Relaxed surfaces of NiIrF6 (R-3)

Miller indices refer to the conventional cell with roughly a = 5.0 Å, c = 14.0 Å. A slab's termination, or an adsorbate's site, needn't be the most stable one. Unless it was free, the lattice is the bulk crystal's, which may come from another functional.

A (01-12) slab (18 F, 3 Ir and 3 Ni atoms, net moment 9 μB), relaxed in r2SCAN:
24
Lattice="4.9469 0 0 0 5.3635 0 0 0 25.1547" pbc="T T F"
F 4.255 0.155 7.176
F 0.909 2.058 8.328
F 1.584 4.753 8.426
Ir 4.935 0.385 8.898
Ni 2.409 3.081 9.031
F 3.349 1.388 9.403
F 4.049 4.048 9.428
F 0.693 0.656 10.719
F 1.663 3.269 10.816
F 4.019 2.458 11.992
F 3.326 5.143 12.043
Ni 0 0.801 12.577
Ir 2.473 3.483 12.577
F 1.621 1.822 13.112
F 0.928 4.507 13.162
F 3.284 3.696 14.339
F 4.254 0.946 14.436
F 0.898 2.917 15.727
F 1.598 0.213 15.751
Ni 2.538 3.884 16.123
Ir 0.012 1.217 16.257
F 3.363 2.213 16.729
F 4.038 4.907 16.827
F 0.692 1.447 17.979

A (01-12) slab with S added as an adsorbate (36 F, 6 Ir, 6 Ni and 1 S atoms, net moment 18 μB), relaxed in r2SCAN with the first 26 atoms held:
49
Lattice="4.9469 5.3635 0 -4.9469 5.3635 0 0 0 25.1547" pbc="T T F"
F -0.692 5.518 5.926
F 4.255 5.518 5.926
F 0.909 2.058 7.078
F 0.909 7.422 7.078
F -3.363 4.753 7.176
F 1.584 4.753 7.176
Ir -0.012 0.385 7.648
Ir -0.012 5.748 7.648
Ni -2.538 3.081 7.781
Ni 2.409 3.081 7.781
F -0.898 4.048 8.178
F -1.598 6.752 8.153
F 3.349 6.752 8.153
F -0.898 9.412 8.178
F -4.254 6.019 9.469
F 0.693 6.019 9.469
F 1.663 3.269 9.566
F 1.663 8.632 9.566
F -0.928 2.458 10.742
F -0.928 7.821 10.742
F -1.621 5.143 10.793
F 3.326 5.143 10.793
Ni 0 0.801 11.327
Ir -2.473 3.483 11.327
Ir 2.473 3.483 11.327
Ni 0 6.164 11.327
F 1.631 1.82 11.849
F -4.016 4.504 11.909
F 0.93 4.51 11.913
F 1.617 7.189 11.869
F -1.653 3.713 13.078
F 3.278 3.701 13.096
F -0.668 0.95 13.186
F -0.696 6.311 13.187
F 0.898 2.902 14.375
F -3.333 5.593 14.492
F 1.59 5.58 14.5
F 0.867 8.291 14.473
Ni -2.426 3.893 14.837
Ni 2.513 3.889 14.875
Ir 0.006 6.58 15
Ir 0.033 1.256 15.076
F -1.64 2.236 15.458
F -1.588 7.579 15.475
F -0.912 4.903 15.577
F 4.013 4.932 15.608
F 0.67 6.818 16.737
S 0.75 1.592 17.038
F 1.399 3.115 17.047

A (01-12) slab (36 F, 6 Ir and 6 Ni atoms, net moment 18 μB), relaxed in r2SCAN with the first 26 atoms held:
48
Lattice="4.9469 5.3635 0 -4.9469 5.3635 0 0 0 25.1547" pbc="T T F"
F -0.692 5.518 5.926
F 4.255 5.518 5.926
F 0.909 2.058 7.078
F 0.909 7.422 7.078
F -3.363 4.753 7.176
F 1.584 4.753 7.176
Ir -0.012 0.385 7.648
Ir -0.012 5.748 7.648
Ni -2.538 3.081 7.781
Ni 2.409 3.081 7.781
F -0.898 4.048 8.178
F -1.598 6.752 8.153
F 3.349 6.752 8.153
F -0.898 9.412 8.178
F -4.254 6.019 9.469
F 0.693 6.019 9.469
F 1.663 3.269 9.566
F 1.663 8.632 9.566
F -0.928 2.458 10.742
F -0.928 7.821 10.742
F -1.621 5.143 10.793
F 3.326 5.143 10.793
Ni 0 0.801 11.327
Ir -2.473 3.483 11.327
Ir 2.473 3.483 11.327
Ni 0 6.164 11.327
F 1.621 1.822 11.862
F -4.019 4.507 11.912
F 0.928 4.507 11.912
F 1.621 7.186 11.862
F -1.662 3.697 13.088
F 3.284 3.697 13.088
F -0.693 0.946 13.186
F -0.692 6.31 13.186
F 0.902 2.914 14.476
F -3.347 5.574 14.499
F 1.6 5.574 14.5
F 0.901 8.279 14.477
Ni -2.406 3.882 14.874
Ni 2.541 3.882 14.874
Ir 0.015 1.215 15.006
Ir 0.015 6.579 15.007
F -1.58 2.212 15.481
F -1.581 7.575 15.481
F -0.907 4.906 15.578
F 4.04 4.906 15.578
F 0.698 1.446 16.728
F 0.698 6.808 16.728
